Relaxed point defects in MgZnSnO4 (P4322)

Each is one defect in a periodic cell, named by the atoms that it adds and removes. Nearby atoms may have rearranged, and its site needn't be the most stable one. Unless it was free, the lattice is the bulk crystal's, which may come from another functional.

Sn in place of one O atom (Mg16O63Sn17Zn16, charge +2), loosely relaxed in r2SCAN:
112
Lattice="6.0982 6.0982 -8.6218 6.0982 -6.0982 -8.6218 -6.0982 6.0982 -8.6218" pbc="T T T"
O 6.234 4.667 -23.664
Sn 5.193 6.832 -23.507
Zn 3.337 7.711 -21.754
O 7.673 3.215 -21.645
O 4.622 3.211 -21.501
Sn 3.068 4.594 -21.534
Mg 6.183 4.654 -21.516
O 4.546 6.05 -21.43
O 3.241 4.55 -19.485
O 6.068 4.587 -19.5
O 3.255 1.559 -19.356
O 9.343 1.554 -19.358
Sn 4.743 3.053 -19.41
O 3.192 7.657 -19.377
O 6.083 1.54 -19.337
Mg 4.718 6.083 -19.341
Zn 1.553 4.589 -18.33
O 10.76 0.137 -17.284
Mg 6.146 1.401 -17.271
Sn 3.142 1.477 -17.268
Sn 9.167 1.467 -17.316
O 1.618 2.904 -17.281
O 4.645 2.926 -17.346
O 4.551 6.175 -17.317
O 1.589 0.113 -17.169
O 7.705 0.081 -17.183
O 7.681 2.922 -17.203
O 1.526 6.193 -17.196
Sn 3.045 7.527 -17.25
O 1.549 9.016 -17.17
Zn 4.525 4.57 -16.154
Mg 1.816 -0.067 -15.169
O 3.06 1.507 -15.216
O 6.22 1.534 -15.195
O 8.991 1.589 -15.178
O 2.904 7.617 -15.179
O 0.082 7.661 -15.174
Mg 7.544 0.006 -15.133
Sn 1.313 2.949 -15.087
Sn 7.492 3.1 -15.144
Mg 1.413 6.062 -15.115
Sn 1.464 9.129 -15.09
O 6.218 -1.495 -15
O 9.031 -1.541 -14.997
O 2.849 4.477 -15.043
O 0.039 4.598 -15.003
O 6.147 4.576 -14.992
Zn 4.633 1.54 -14.014
Zn -1.508 7.609 -14.025
Zn 4.567 7.619 -14.016
O 1.57 -0.053 -13.096
O 7.644 -2.883 -13.012
O 7.774 0.028 -13.008
O 7.743 3.09 -13.02
O 1.545 3.21 -12.957
Sn 3.04 4.652 -12.982
O 1.549 6.032 -13.044
O 4.587 -2.887 -12.879
Sn 3.099 -1.422 -12.932
Mg 6.125 -1.372 -12.944
Sn -3.035 4.719 -12.93
Mg 0.022 4.691 -12.949
Mg 6.085 4.682 -12.931
O -1.514 6.038 -12.854
O 4.553 6.005 -12.896
O 4.596 -0.054 -12.842
O -1.591 3.182 -12.818
O 4.581 3.19 -12.846
Zn 1.518 1.54 -11.861
Zn 1.559 7.606 -11.897
Zn 7.449 1.512 -11.674
O 3.213 -1.543 -10.865
O 6.05 -1.499 -10.882
O -2.89 4.577 -10.852
O -0.047 4.591 -10.867
O 3.21 4.594 -10.864
O 6.028 4.552 -10.855
Mg 4.691 6.105 -10.861
Sn 4.714 -3.024 -10.823
Mg 4.649 -0.004 -10.755
Sn 4.623 3.069 -10.775
Mg -1.379 6.118 -10.795
O -0.081 1.539 -10.686
O 3.168 1.545 -10.691
Sn -1.385 3.095 -10.738
O 5.931 1.534 -10.621
Zn 1.55 -1.499 -9.709
Zn -4.555 4.58 -9.709
Zn 1.55 4.573 -9.722
Mg 6.277 -4.618 -8.915
O 4.634 -3.217 -8.723
O 4.535 0.065 -8.694
O -1.542 2.901 -8.693
O 4.536 2.886 -8.7
O -1.483 6.172 -8.735
Mg -0.008 1.412 -8.608
Sn 3.024 1.406 -8.62
Mg 6.07 1.406 -8.591
O 1.511 0.066 -8.527
O 1.544 2.914 -8.545
Zn 4.539 4.466 -7.61
Zn -1.448 4.586 -7.574
Zn 4.569 -1.516 -7.534
Mg 1.395 0.015 -6.457
O 0.071 1.552 -6.543
O 2.901 1.556 -6.537
Sn 1.421 3.053 -6.476
O 2.882 -1.531 -6.383
O -3.091 4.476 -6.392
O 1.522 -0.089 -4.39
Zn 1.597 1.528 -3.272
O -0.062 1.53 -2.219

Sn in place of one O atom (Mg16O63Sn17Zn16, charge +4), loosely relaxed in r2SCAN:
112
Lattice="6.0982 6.0982 -8.6218 6.0982 -6.0982 -8.6218 -6.0982 6.0982 -8.6218" pbc="T T T"
O 6.159 4.516 -23.607
Zn 4.541 7.599 -22.613
O 7.646 3.161 -21.607
Mg 6.101 4.659 -21.523
O 4.537 3.165 -21.422
O 4.533 5.991 -21.433
Sn 4.701 2.986 -19.368
O 3.061 4.5 -19.388
O 5.986 4.534 -19.446
Mg 4.697 6.078 -19.374
O 6.033 1.49 -19.283
O 9.298 1.487 -19.294
O 3.128 7.591 -19.312
O 3.16 1.536 -19.244
Zn 7.613 4.566 -18.306
Zn 1.542 10.611 -18.333
Sn 1.571 3.971 -17.944
O 1.54 6.04 -17.352
O 4.478 2.857 -17.288
O 4.532 6.135 -17.318
Sn 3.16 1.223 -17.192
Mg 6.141 1.362 -17.231
Sn 9.137 1.372 -17.219
O 7.645 2.874 -17.194
Sn 3.086 7.53 -17.193
O 1.54 8.928 -17.151
O 7.636 0.031 -17.135
O 1.532 0.063 -17.145
Zn 4.572 4.555 -16.13
O 0.085 1.496 -15.184
O 2.882 1.525 -15.182
Sn 7.515 3.093 -15.151
O 0.083 7.571 -15.165
O 2.882 7.566 -15.157
Mg 1.405 -0.069 -15.058
Mg 7.505 -0.004 -15.085
O 6.184 1.538 -15.148
O 8.977 1.542 -15.136
Sn 1.414 9.101 -15.056
O 6.187 -1.534 -14.972
O 8.98 -1.531 -14.983
O 0.108 4.497 -15.041
O 2.864 4.485 -15.007
O 6.16 4.587 -15.027
Mg 1.411 6.063 -15.021
Sn 1.419 2.963 -14.895
Zn -1.527 7.612 -14.011
Zn 4.586 7.602 -13.997
Zn 4.63 1.497 -13.949
O 7.622 3.34 -13.096
O 7.632 -2.9 -12.986
Mg 6.07 -1.486 -12.969
O 1.539 -0.095 -12.996
Sn -3.023 4.738 -12.965
O 1.539 5.992 -12.996
Sn 3.043 -1.46 -12.924
Sn 9.159 -1.485 -12.949
O -1.567 3.18 -12.862
O 1.544 3.168 -12.908
Mg 0.007 4.676 -12.896
Sn 3.066 4.671 -12.891
Mg 6.096 4.722 -12.947
O 4.58 -2.923 -12.803
O 4.581 -0.123 -12.805
O 7.632 -0.071 -12.8
O 4.562 3.177 -12.848
O -1.494 6.037 -12.837
O 4.568 6.029 -12.828
Zn 7.791 1.856 -12.056
Zn 1.519 1.468 -11.783
Zn 1.531 7.586 -11.832
O -2.902 4.527 -10.871
O -0.057 4.533 -10.856
O 6.046 4.53 -10.853
O 3.215 -1.58 -10.835
Mg 4.554 -0.01 -10.752
Zn 7.405 0.008 -10.767
Sn -1.409 3.042 -10.787
Sn 4.674 3.04 -10.773
O 3.209 4.535 -10.837
Mg -1.367 6.05 -10.778
Mg 4.687 6.057 -10.758
Sn 4.623 -3.115 -10.747
O 6.134 -1.589 -10.707
O -0.105 1.504 -10.684
O 3.209 1.531 -10.684
O 6.074 1.485 -10.723
O 6.072 -4.538 -10.605
Zn 1.533 4.546 -9.688
O 4.593 -3.246 -8.671
O 4.572 0.053 -8.705
O -1.542 2.874 -8.713
O 4.571 2.867 -8.705
O -1.44 6.053 -8.692
O 4.516 6.081 -8.689
Mg 5.997 -4.875 -8.564
Mg 0.006 1.389 -8.62
Sn 3.044 1.408 -8.6
Mg 6.047 1.43 -8.564
O 1.534 0.06 -8.546
O 1.546 2.885 -8.534
Zn 4.549 -1.541 -7.538
Zn -1.491 4.474 -7.501
Zn 4.552 4.503 -7.521
O 0.056 1.541 -6.55
Mg 1.405 0.014 -6.473
O 2.909 1.551 -6.531
Sn 1.421 3.036 -6.466
O 2.908 -1.518 -6.411
O -3.191 4.508 -6.381
O 1.541 -0.04 -4.404
Zn 1.516 1.502 -3.243

Sn in place of one O atom (Mg16O63Sn17Zn16, charge +6), loosely relaxed in r2SCAN:
112
Lattice="6.0982 6.0982 -8.6218 6.0982 -6.0982 -8.6218 -6.0982 6.0982 -8.6218" pbc="T T T"
O 6.232 4.574 -23.642
Zn 3.523 7.417 -21.814
O 7.665 3.204 -21.614
Sn 3.063 4.539 -21.557
Mg 6.109 4.662 -21.595
O 4.555 3.101 -21.491
O 4.558 5.908 -21.45
O 5.946 4.517 -19.556
O 3.157 4.462 -19.473
Sn 4.649 2.977 -19.419
Mg 4.671 6.043 -19.408
O 3.23 7.652 -19.418
O 6.062 1.516 -19.294
O 9.351 1.586 -19.313
Zn 7.415 4.539 -18.456
Zn 1.52 4.578 -18.319
Zn 1.521 10.591 -18.274
O 4.588 6.161 -17.388
Sn 3.114 1.322 -17.27
Sn 9.143 1.371 -17.309
O 4.553 2.861 -17.307
O 10.752 0.167 -17.25
Mg 6.1 1.376 -17.246
Mg 0.011 7.505 -17.219
Sn 3.06 7.489 -17.241
O 1.567 8.956 -17.164
O 1.556 0.032 -17.107
O 7.658 0.071 -17.121
O 7.74 2.953 -17.137
O 1.55 6.131 -17.147
O 1.516 2.792 -17.049
Zn 4.644 4.606 -16.251
O 6.204 1.494 -15.158
O 0.089 7.594 -15.163
O 2.919 7.617 -15.173
Mg 1.624 -0.187 -15.108
Mg 7.475 -0.084 -15.108
O 2.954 1.434 -15.148
O 9.233 1.784 -15.144
Sn 1.845 3.107 -15.071
Sn 7.402 3.071 -15.084
Mg 1.462 6.138 -15.087
Sn 1.445 9.101 -15.076
O 6.166 -1.536 -14.976
O 8.99 -1.544 -15.012
O 0.151 4.289 -14.959
O 6.19 4.632 -15.021
O 3.036 4.682 -14.999
Zn -1.524 7.578 -14.057
Zn 4.634 1.517 -13.91
O 1.556 -0.061 -13.054
O 7.806 0.055 -13.054
O -1.611 3.14 -13.058
O 7.594 -2.888 -13.016
O 1.642 3.188 -13.045
O 7.705 3.201 -13.037
O 1.553 6.03 -13.033
O 4.564 -2.875 -12.884
Sn 3.063 -1.428 -12.929
Mg 6.119 -1.378 -12.933
O 4.593 3.244 -12.86
Sn 3.117 4.766 -12.873
Mg 6.083 4.75 -12.938
O -1.496 5.938 -12.889
O 4.579 -0.077 -12.812
Mg 0.115 4.688 -12.849
Sn -3.118 4.766 -12.785
O 4.606 6.104 -12.829
Zn 1.563 1.512 -11.852
Zn 1.518 7.648 -11.882
Zn 7.519 1.571 -11.748
Sn 4.727 -3.053 -10.878
O -0.033 4.518 -10.88
O 6.079 4.598 -10.868
O 6.026 -1.52 -10.846
Mg 4.703 0.068 -10.795
Sn 4.698 3.107 -10.765
O -2.847 4.502 -10.807
O 3.231 4.633 -10.817
Mg -1.337 6.066 -10.772
Mg 4.732 6.115 -10.786
O 6.06 -4.539 -10.747
O 3.216 -1.568 -10.747
O -0.062 1.499 -10.736
O 3.205 1.621 -10.709
O 6.008 1.57 -10.657
Sn -1.364 3.029 -10.699
O -2.897 7.551 -10.706
Zn 1.557 4.563 -9.697
Mg 6.242 -4.761 -8.85
O 4.544 0.173 -8.746
O -1.527 2.848 -8.685
O 4.588 2.988 -8.693
O -1.478 6.1 -8.707
Zn 3.402 -1.304 -8.577
O 1.677 -0.022 -8.569
Mg 0.027 1.371 -8.644
Sn 3.072 1.577 -8.635
O 1.502 2.911 -8.568
O 4.559 -3.132 -8.521
Zn -1.494 4.504 -7.536
Zn 4.603 4.593 -7.493
O 0.075 1.523 -6.594
O 2.889 1.562 -6.567
Sn 4.547 -2.775 -6.503
Mg 1.423 0.07 -6.467
Sn 1.393 3.045 -6.481
O 2.964 -1.548 -6.433
O -3.125 4.47 -6.376
Zn -1.516 1.551 -5.44
O 1.521 -0.026 -4.424
Zn 1.57 1.573 -3.271

Sn in place of one O atom (Mg16O63Sn17Zn16, charge -2), loosely relaxed in r2SCAN:
112
Lattice="6.0982 6.0982 -8.6218 6.0982 -6.0982 -8.6218 -6.0982 6.0982 -8.6218" pbc="T T T"
O 6.248 4.537 -23.65
Zn 3.696 7.684 -21.937
O 7.667 3.197 -21.62
Mg 6.128 4.67 -21.57
O 4.591 3.166 -21.497
Sn 3.042 4.604 -21.522
O 4.535 5.91 -21.322
O 6.083 4.573 -19.493
O 3.247 1.549 -19.357
Sn 4.739 3.051 -19.415
O 3.209 4.505 -19.438
Mg 4.724 6.073 -19.353
O 3.211 7.665 -19.368
O 6.07 1.528 -19.32
O 9.307 1.571 -19.339
Zn 1.532 10.614 -18.365
Zn 1.541 4.54 -18.319
O 1.65 0.025 -17.255
Sn 3.124 1.447 -17.274
Mg 6.139 1.414 -17.263
O 1.591 2.857 -17.256
O 4.623 2.919 -17.337
O 4.581 6.17 -17.328
Sn 3.047 7.502 -17.272
O 7.645 0.063 -17.169
Sn 9.175 1.402 -17.248
O 7.659 2.914 -17.202
O 1.533 6.158 -17.186
O 1.554 8.974 -17.181
Zn 4.548 4.569 -16.177
Mg 1.71 -0.153 -15.247
O 3.026 1.454 -15.219
O 6.13 1.55 -15.197
O 8.81 1.552 -15.185
O 0.081 7.597 -15.195
O 2.926 7.59 -15.182
Mg 7.484 0.014 -15.102
Sn 1.4 3.006 -15.078
Sn 7.46 3.09 -15.132
Mg 1.423 6.073 -15.115
Sn 1.452 9.082 -15.074
O 6.189 -1.515 -14.989
O 9.018 -1.539 -15
O 2.888 4.512 -15.036
O 0.062 4.644 -14.997
O 6.139 4.608 -15.004
Sn -0.581 1.22 -14.859
Zn 4.588 1.528 -14.002
Zn -1.498 7.62 -14.038
O 1.538 -0.043 -13.117
O 7.624 -2.907 -13.018
O 7.68 -0.04 -13.01
O 7.674 3.176 -13.019
Sn 3.053 4.691 -12.952
O 1.55 6.058 -13.043
O 4.578 -2.894 -12.861
Sn 3.071 -1.411 -12.925
Mg 6.109 -1.401 -12.929
O 4.572 3.204 -12.859
O 1.584 3.274 -12.914
Mg 0.008 4.713 -12.939
Mg 6.091 4.676 -12.944
O 4.572 6.028 -12.895
O 4.596 -0.06 -12.834
O -1.527 6.074 -12.841
O -1.604 3.336 -12.731
Zn 1.497 1.552 -11.9
Zn 1.555 7.625 -11.86
Zn 7.538 1.529 -11.794
O 6.049 -1.509 -10.869
O 3.211 4.583 -10.874
O 6.031 4.564 -10.894
Mg 4.662 6.112 -10.866
Sn 4.699 -3.031 -10.775
O 3.215 -1.52 -10.845
Mg 4.676 0.002 -10.769
Sn 4.654 3.07 -10.771
O -2.903 4.617 -10.813
O -0.04 4.617 -10.843
Mg -1.386 6.124 -10.787
O 3.185 1.549 -10.711
O 5.994 1.537 -10.666
O -0.073 1.554 -10.681
Sn -1.392 3.118 -10.709
Zn 1.557 -1.521 -9.696
Zn 1.563 4.589 -9.717
Mg 6.227 -4.799 -8.864
O 4.549 6.111 -8.873
O 4.614 -3.234 -8.676
O 4.56 0.067 -8.708
O -1.533 2.897 -8.668
O 4.554 2.914 -8.693
O -1.47 6.171 -8.733
Mg 0.011 1.42 -8.623
Sn 3.049 1.423 -8.63
Mg 6.091 1.406 -8.614
O 1.546 2.915 -8.564
O 1.528 0.078 -8.534
Zn -1.465 4.592 -7.565
Zn 4.616 4.631 -7.553
Zn 4.577 -1.518 -7.514
O 0.082 1.549 -6.564
Mg 1.412 0.019 -6.473
O 2.906 1.546 -6.545
Sn 1.437 3.063 -6.492
O 2.878 -1.518 -6.378
O -3.095 4.453 -6.394
Zn -1.506 1.549 -5.401
O 1.495 -0.049 -4.405
Sn 3.029 -1.343 -4.283
Zn 1.58 1.538 -3.248
O -0.066 1.521 -2.188

Sn in place of one O atom (Mg16O63Sn17Zn16, charge +3, atomic moments summing to 0.8 μB), loosely relaxed in r2SCAN:
112
Lattice="6.0982 6.0982 -8.6218 6.0982 -6.0982 -8.6218 -6.0982 6.0982 -8.6218" pbc="T T T"
O 6.196 4.702 -23.66
Sn 5.178 6.89 -23.5
O 7.661 3.216 -21.657
Zn 3.31 7.73 -21.699
O 4.617 3.216 -21.5
Sn 3.057 4.581 -21.543
Mg 6.179 4.654 -21.524
O 4.542 6.067 -21.544
O 3.247 4.569 -19.498
O 6.06 4.598 -19.508
O 9.349 1.536 -19.354
O 3.247 1.569 -19.356
Sn 4.743 3.058 -19.409
Mg 4.716 6.094 -19.354
O 3.194 7.652 -19.39
O 6.085 1.55 -19.329
Zn 1.551 4.604 -18.342
O 4.615 0.076 -17.343
Mg 6.146 1.405 -17.264
Sn 3.136 1.463 -17.282
Sn 9.162 1.465 -17.321
O 4.627 2.925 -17.34
O 4.551 6.179 -17.33
O 1.582 0.119 -17.164
O 7.706 0.083 -17.175
O 10.765 0.145 -17.161
O 1.597 2.904 -17.239
O 7.692 2.918 -17.179
O 1.526 6.192 -17.192
Sn 3.044 7.529 -17.249
O 1.541 9.019 -17.173
Zn 4.563 4.587 -16.166
Mg 1.788 -0.08 -15.167
O 3.002 1.536 -15.208
O 6.239 1.533 -15.183
O 9.085 1.529 -15.158
O 2.897 7.628 -15.181
O 0.07 7.671 -15.174
Mg 7.549 -0.01 -15.132
Sn 1.437 3.036 -15.112
Sn 7.513 3.094 -15.127
Mg 1.412 6.093 -15.107
Sn 1.453 9.136 -15.099
O 6.216 -1.502 -15.003
O 9.032 -1.544 -14.999
O 2.892 4.532 -15.036
O 0.064 4.558 -15.02
O 6.159 4.566 -14.987
Zn 4.637 1.542 -14.01
Zn -1.523 7.613 -14.024
Zn 4.562 7.625 -14.024
O 1.565 -0.052 -13.102
O 7.636 -2.893 -13.019
O 7.774 0.017 -13.01
O 7.756 3.074 -13.019
O 1.559 3.197 -13.006
Mg 0.021 4.677 -12.95
Sn 3.052 4.675 -12.96
O 1.543 6.027 -13.044
O 4.578 -2.887 -12.881
Sn 3.091 -1.423 -12.934
Mg 6.118 -1.379 -12.949
O 4.589 -0.054 -12.851
Sn -3.028 4.722 -12.924
Mg 6.087 4.682 -12.929
O -1.503 6.036 -12.861
O 4.564 6.016 -12.892
O -1.581 3.186 -12.816
O 4.573 3.193 -12.85
Zn 1.52 1.533 -11.867
Zn 1.553 7.609 -11.899
Zn 7.436 1.481 -11.667
O 3.206 -1.553 -10.866
O 6.05 -1.507 -10.883
O -0.035 4.59 -10.871
O 3.213 4.597 -10.855
Mg 4.698 6.101 -10.864
Sn 4.709 -3.028 -10.828
Mg 4.641 -0.012 -10.756
Sn 4.618 3.062 -10.776
O -2.884 4.586 -10.848
O 6.023 4.551 -10.848
Mg -1.364 6.122 -10.798
O -0.082 1.541 -10.704
O 3.162 1.542 -10.695
Sn -1.381 3.103 -10.735
O 5.923 1.525 -10.622
Zn 1.546 -1.499 -9.71
Zn -4.553 4.579 -9.712
Zn 1.55 4.571 -9.71
Mg 6.265 -4.623 -8.909
O 4.633 -3.228 -8.724
O 4.534 0.056 -8.692
O -1.545 2.901 -8.696
O 4.531 2.873 -8.705
Mg -0.007 1.409 -8.617
Sn 3.019 1.398 -8.622
Mg 6.065 1.402 -8.593
O 1.507 0.058 -8.527
O 1.541 2.91 -8.549
Zn 4.531 4.423 -7.592
Zn -1.451 4.576 -7.57
Zn 4.571 -1.527 -7.545
Mg 1.396 0.01 -6.457
O 0.064 1.541 -6.55
O 2.895 1.551 -6.538
Sn 1.412 3.042 -6.483
O 2.899 -1.55 -6.38
O -3.108 4.482 -6.398
O 1.525 -0.094 -4.39
Zn 1.586 1.522 -3.278
O -0.065 1.524 -2.205

Sn in place of one O atom (Mg16O63Sn17Zn16, charge +5, atomic moments summing to 0.7 μB), loosely relaxed in r2SCAN:
112
Lattice="6.0982 6.0982 -8.6218 6.0982 -6.0982 -8.6218 -6.0982 6.0982 -8.6218" pbc="T T T"
O 6.223 4.592 -23.64
Zn 3.488 7.403 -21.806
O 7.66 3.219 -21.623
Mg 6.111 4.674 -21.584
O 4.568 3.107 -21.482
Sn 3.063 4.527 -21.542
O 4.549 5.909 -21.428
O 3.171 4.465 -19.462
O 5.981 4.523 -19.527
O 9.338 1.58 -19.352
Sn 4.672 2.987 -19.409
Mg 4.681 6.037 -19.384
O 3.222 7.638 -19.395
O 3.201 1.474 -19.323
O 6.058 1.508 -19.297
Zn 7.494 4.531 -18.441
Zn 1.52 4.582 -18.316
Zn 1.53 10.615 -18.289
O 4.594 6.159 -17.36
O 10.73 0.163 -17.279
Sn 3.095 1.356 -17.263
Sn 9.114 1.363 -17.346
O 4.559 2.866 -17.306
Mg 6.091 1.37 -17.239
O 7.698 2.917 -17.155
O 1.55 6.152 -17.157
Mg 0.015 7.526 -17.226
Sn 3.067 7.497 -17.238
O 1.571 8.976 -17.168
O 7.64 0.046 -17.145
O 1.544 0.053 -17.113
O 1.515 2.829 -17.092
Zn 4.65 4.59 -16.224
O 2.917 1.478 -15.152
O 6.193 1.494 -15.158
O 9.124 1.655 -15.16
O 0.086 7.623 -15.171
O 2.914 7.632 -15.173
Mg 1.596 -0.145 -15.103
Mg 7.515 -0.059 -15.11
Sn -1.356 3.039 -15.098
Sn 7.445 3.04 -15.09
Sn 1.741 3.126 -15.082
Mg 1.438 6.14 -15.095
Sn 1.442 9.126 -15.082
O 9 -1.552 -15.001
O 6.181 -1.52 -14.981
O 0.13 4.426 -14.952
O 6.233 4.609 -15.024
O 3.018 4.653 -15.013
Zn -1.519 7.581 -14.053
Zn 4.615 1.535 -13.94
O 1.553 -0.053 -13.051
O 7.597 -2.902 -13.011
O 7.797 0.032 -13.029
O -1.618 3.109 -12.963
O 1.62 3.204 -13.037
O 7.707 3.176 -13.032
O 1.57 6.052 -13.037
O 4.566 -2.87 -12.883
Sn 3.064 -1.415 -12.93
Mg 6.118 -1.368 -12.935
O 4.592 3.245 -12.864
Mg 0.112 4.733 -12.857
Mg 6.108 4.724 -12.941
Sn 3.112 4.758 -12.904
O -1.497 5.964 -12.87
O 4.621 6.084 -12.855
O 4.577 -0.058 -12.827
Sn -3.074 4.725 -12.839
Zn 1.549 1.522 -11.859
Zn 1.516 7.66 -11.89
Zn 7.514 1.564 -11.73
Sn 4.716 -3.038 -10.861
O 6.027 -1.508 -10.852
O -0.044 4.527 -10.882
O 6.073 4.601 -10.873
O 6.054 -4.534 -10.752
O 3.217 -1.546 -10.779
Mg 4.687 0.068 -10.801
Sn 4.686 3.115 -10.772
O -2.861 4.509 -10.828
O 3.226 4.634 -10.84
Mg -1.367 6.069 -10.769
Mg 4.729 6.122 -10.809
O -0.06 1.498 -10.716
O 3.193 1.63 -10.712
O 5.992 1.578 -10.658
Sn -1.373 3.029 -10.717
Zn 1.549 4.551 -9.717
Mg 6.219 -4.745 -8.838
O 4.554 0.195 -8.764
O -1.525 2.863 -8.689
O 4.578 2.997 -8.699
O -1.505 6.116 -8.704
O 4.493 -3.128 -8.603
Mg 0.027 1.375 -8.64
Sn 3.071 1.574 -8.64
O 1.503 2.907 -8.562
O 1.707 -0.038 -8.528
Zn 3.501 -1.302 -8.395
Zn -1.493 4.523 -7.533
Zn 4.602 4.608 -7.502
O 0.072 1.535 -6.588
O 2.891 1.556 -6.565
Mg 1.405 0.077 -6.458
Sn 1.399 3.055 -6.475
O 3.11 -1.725 -6.417
O -3.135 4.5 -6.381
Zn -1.525 1.556 -5.429
O 1.556 -0.057 -4.44
Zn 1.571 1.542 -3.269

Sn in place of one Mg atom (Mg15O64Sn17Zn16, charge +2), loosely relaxed in r2SCAN:
112
Lattice="6.0982 6.0982 -8.6218 6.0982 -6.0982 -8.6218 -6.0982 6.0982 -8.6218" pbc="T T T"
O 6.187 4.588 -23.644
Zn 4.502 7.629 -22.591
O 7.64 3.204 -21.634
Mg 6.097 4.691 -21.555
O 4.552 3.198 -21.478
O 4.564 6.028 -21.484
O 3.194 4.55 -19.48
O 6.02 4.57 -19.489
Sn 4.683 3.054 -19.406
Mg 4.685 6.104 -19.402
O 3.189 1.545 -19.291
O 6.024 1.533 -19.312
O 9.299 1.542 -19.318
O 3.195 7.644 -19.324
Zn 1.528 4.635 -18.373
Zn 1.534 10.578 -18.376
Zn 7.596 4.597 -18.322
O 10.659 0.073 -17.314
Sn 9.067 1.427 -17.267
O 4.564 2.914 -17.316
O 4.563 6.169 -17.332
O 7.62 0.048 -17.169
O 1.536 0.075 -17.174
Sn 3.132 1.426 -17.224
Mg 6.098 1.405 -17.244
O 1.517 2.877 -17.162
O 7.632 2.913 -17.172
O 1.532 6.162 -17.163
Sn 3.05 7.515 -17.246
O 1.541 8.998 -17.166
Zn 4.6 4.598 -16.167
O 0.082 1.532 -15.19
O 2.897 1.542 -15.172
O 6.172 1.532 -15.176
O 9.007 1.545 -15.199
O 0.069 7.636 -15.17
O 2.894 7.642 -15.173
Mg 7.506 -0.009 -15.083
Sn 7.513 3.055 -15.082
Mg 1.414 6.108 -15.09
Sn 1.424 9.144 -15.089
O 2.904 -1.536 -15.019
O 6.174 -1.537 -15.003
O 8.999 -1.544 -15.013
Mg 1.47 -0.023 -15.034
Sn 1.48 3.079 -15.034
O 0.089 4.54 -15.009
O 2.921 4.561 -15.01
O 6.176 4.57 -14.999
Zn 4.603 1.526 -13.983
Zn -1.529 7.624 -14.008
Zn 4.565 7.619 -14.044
O 7.638 -2.904 -13.003
O 1.534 -0.057 -13.01
O 7.634 -0.071 -13.015
O 1.553 3.192 -12.993
O 7.645 3.198 -13.01
O 1.534 6.023 -13.02
O 4.546 -2.906 -12.873
Sn 3.043 -1.412 -12.943
Mg 6.101 -1.409 -12.943
Sn 9.145 -1.422 -12.936
O -1.54 3.193 -12.864
O 4.556 3.204 -12.855
Sn -3.046 4.676 -12.93
Mg -0.002 4.689 -12.924
Sn 3.055 4.687 -12.925
Mg 6.1 4.691 -12.933
O -1.535 6.027 -12.852
O 4.565 6.041 -12.857
O 4.564 -0.076 -12.847
Zn 7.627 1.525 -11.857
Zn 1.495 7.624 -11.884
Zn 1.534 1.521 -11.822
O 6.008 -1.559 -10.857
O 3.178 -1.538 -10.857
O -2.902 4.554 -10.854
O -0.076 4.562 -10.864
Sn 4.618 -3.021 -10.831
Mg 4.685 0.009 -10.777
Sn -1.418 3.045 -10.779
Sn 4.675 3.048 -10.779
O 3.194 4.562 -10.848
O 6.01 4.589 -10.844
Mg -1.408 6.09 -10.783
Mg 4.628 6.076 -10.833
O 6.017 -4.566 -10.677
O -0.072 1.532 -10.695
O 3.205 1.544 -10.692
O 6.029 1.539 -10.696
Zn 1.51 4.537 -9.707
O 4.581 -3.219 -8.703
O 4.566 0.065 -8.704
O -1.546 2.896 -8.703
O 4.556 2.898 -8.702
O -1.522 6.145 -8.697
Sn 6.097 -4.683 -8.623
Mg 0 1.41 -8.622
Sn 3.045 1.417 -8.617
Mg 6.098 1.41 -8.622
O 1.533 0.07 -8.535
O 1.545 2.897 -8.542
Zn 4.569 -1.461 -7.492
Zn -1.51 4.536 -7.538
Zn 4.564 4.478 -7.49
Mg 1.413 0.005 -6.465
O 0.072 1.532 -6.549
O 2.903 1.545 -6.541
Sn 1.419 3.044 -6.466
O 2.904 -1.549 -6.386
O 1.534 -0.07 -4.383
Zn 1.597 1.531 -3.277
